Relaxed structures: Sr2TlAsI2

In strained Sr2TlAsI2, one Tl atom in 4 was replaced by Cd or In. All runs used one cell of 24 atoms, in which the atoms and the lattice normal to the strained plane relaxed.

Cd substituting for Tl in Sr2TlAsI2 (P-6m2), under +0.75% of biaxial strain in the (0001) plane (on the ordered crystal's own axes), 1 in 4, spin-polarized, relaxed in PBE (Quantum ESPRESSO):
{"group": "P-6m2", "cell": {"a": 9.201, "c": 13.074}, "sites": [["As", "1c", "1/3", "2/3", 0], ["As", "3j", 0.3324, 0.1662, 0], ["Cd", "1b", 0, 0, 0.5], ["I", "2i", "2/3", "1/3", 0.3165], ["I", "6n", 0.1724, 0.3448, 0.3063], ["Sr", "2g", 0, 0, 0.1385], ["Sr", "6n", 0.0027, 0.5013, 0.136], ["Tl", "3k", 0.0047, 0.5023, 0.5]]}

In substituting for Tl in Sr2TlAsI2 (P-6m2), under +0.75% of biaxial strain in the (0001) plane (on the ordered crystal's own axes), 1 in 4, relaxed in PBE (Quantum ESPRESSO):
{"group": "P-6m2", "cell": {"a": 9.201, "c": 12.9}, "sites": [["As", "1c", "1/3", "2/3", 0], ["As", "3j", 0.3334, 0.1667, 0], ["I", "2i", "2/3", "1/3", 0.3174], ["I", "6n", 0.166, 0.332, 0.3181], ["In", "1b", 0, 0, 0.5], ["Sr", "2g", 0, 0, 0.1327], ["Sr", "6n", 0, 0.5, 0.1328], ["Tl", "3k", 0.5002, 0.0005, 0.5]]}
